Relaxed structures: GaSb/In0.75Al0.25P on GaAs0.3125Sb0.6875(001)

Each layer is strained to the substrate's lattice, and an alloy is one quasirandom cell.

A superlattice of the two layers (Al5Ga24In19P24Sb24), relaxed in r2SCAN:
96
Lattice="8.4372 0 0 0 8.4372 0 0 0 35.39" pbc="T T T"
Ga 0.007 4.222 0.835
Ga 0.008 8.432 0.805
Ga 4.212 8.432 0.835
Ga 4.211 4.222 0.851
Sb 2.105 4.22 2.398
Sb 6.332 4.222 2.383
Sb 2.103 8.435 2.381
Sb 6.336 8.432 2.367
Ga 2.106 2.105 3.932
Ga 6.332 2.105 3.919
Ga 2.106 6.331 3.936
Ga 6.332 6.331 3.927
Sb 4.222 2.106 5.477
Sb 8.434 2.107 5.483
Sb 4.221 6.33 5.481
Sb 8.435 6.329 5.487
Ga 4.221 0 7.034
Ga 8.436 0 7.037
Ga -0.001 4.217 7.036
Ga 4.221 4.217 7.033
Sb 2.11 0 8.584
Sb 6.328 0 8.586
Sb 2.109 4.218 8.588
Sb 6.33 4.218 8.59
Ga 2.108 2.106 10.139
Ga 6.331 2.106 10.141
Ga 2.107 6.331 10.14
Ga 6.331 6.331 10.141
Sb 0 2.098 11.697
Sb 4.219 2.108 11.686
Sb 0 6.339 11.699
Sb 4.219 6.329 11.687
Ga 4.22 0.001 13.238
Ga 0 4.218 13.231
Ga 4.22 4.217 13.234
Ga 0 0.001 13.279
Sb 2.13 0.002 14.813
Sb 6.308 0.003 14.817
Sb 2.108 4.217 14.777
Sb 6.33 4.216 14.781
Ga 2.128 6.313 16.346
Ga 6.31 6.312 16.349
Ga 2.129 2.125 16.352
Ga 6.31 2.125 16.36
Sb 0.005 2.104 17.866
Sb 4.215 2.21 17.927
Sb 4.217 6.227 17.914
Sb 0.002 6.333 17.853
In 0.005 4.225 19.63
Al 4.214 4.226 19.632
In 0.006 8.432 19.647
In 4.214 8.432 19.57
P 2.228 4.234 20.975
P 6.21 4.225 20.955
P 6.299 8.432 21.033
P 2.14 8.423 21.054
In 2.177 2.124 22.444
In 6.26 2.124 22.436
In 2.179 6.314 22.499
In 6.264 6.314 22.454
P 8.434 2.12 23.767
P 8.419 6.32 23.82
P 4.222 2.11 23.99
P 4.247 6.328 24.039
Al 4.236 0.022 25.241
In 8.41 0.024 25.222
Al 4.237 4.197 25.232
In 8.41 4.198 25.219
P 2.22 0.002 26.513
P 2.212 4.217 26.482
P 6.206 0.106 26.607
P 6.218 4.114 26.577
In 2.169 2.126 27.935
Al 6.268 2.128 27.934
In 2.174 6.311 27.934
In 6.266 6.312 27.934
P 8.332 2.111 29.176
P 0 6.33 29.27
P 4.327 2.211 29.358
P 4.222 6.228 29.455
In 4.24 0.025 30.735
In 8.413 0.026 30.671
Al 4.241 4.197 30.724
In 8.415 4.195 30.667
P 2.201 4.193 32.004
P 2.092 0.02 32.104
P 6.235 4.213 32.055
P 6.345 0.003 32.158
In 2.123 2.134 33.53
In 2.124 6.299 33.485
In 6.316 6.3 33.539
In 6.316 2.135 33.55
P 0.007 2.13 34.979
P 4.213 2.113 35.008
P 0.014 6.305 34.958
P 4.205 6.322 34.988
